Relaxed structures from a DFT study of the gas-phase reaction MoOF4 + Si(OH)2(OSiH3)2 → Mo(OSi(OH)(OSiH3)2)(OH)F4; second reactant: a molecular model of a geminal silanol, surface modeled: silica

They can include metastable forms and fragments. Learned potentials proposed many of the starting structures.

A free molecule (4 F, 8 H, 1 Mo, 5 O and 3 Si atoms, singlet), relaxed in ωB97X-D3(BJ):
21
pbc="F F F"
Mo -0.391 2.089 1.048
F -1.861 1.884 2.127
F -0.666 3.928 1.014
F 1.218 2.399 0.188
F 0.567 2.242 2.607
O -1.411 2.187 -0.543
H -1.708 3.067 -0.811
O -0.248 0.339 0.71
Si -0.172 -0.753 -0.582
O -1.537 -0.559 -1.422
H -1.822 0.359 -1.536
O 1.154 -0.362 -1.389
Si 2.767 -0.087 -1.147
H 3.036 0.02 0.307
H 3.14 1.161 -1.848
H 3.519 -1.233 -1.713
O -0.095 -2.23 0.03
Si -1.15 -3.365 0.611
H -2.236 -2.691 1.364
H -0.384 -4.262 1.507
H -1.717 -4.134 -0.522

The reactants' complex (4 F, 8 H, 1 Mo, 5 O and 3 Si atoms, singlet), relaxed in ωB97X-D3(BJ):
21
pbc="F F F"
Mo -2.779 0.789 -0.361
F -2.163 2.485 -0.754
F -2.974 -1.033 -0.193
F -1.334 0.277 -1.583
F -4.16 0.924 -1.528
O -3.444 1.182 1.098
O 1.086 1.308 -0.759
H 0.56 1.39 -1.564
Si 0.575 0.203 0.303
O -0.993 0.574 0.856
H -1.061 0.806 1.79
O 0.584 -1.315 -0.204
Si 0.33 -2.195 -1.582
H 1.223 -3.377 -1.492
H 0.699 -1.389 -2.77
H -1.078 -2.637 -1.655
O 1.433 0.362 1.659
Si 3.029 0.404 2.086
H 3.156 -0.238 3.415
H 3.479 1.814 2.16
H 3.831 -0.333 1.08
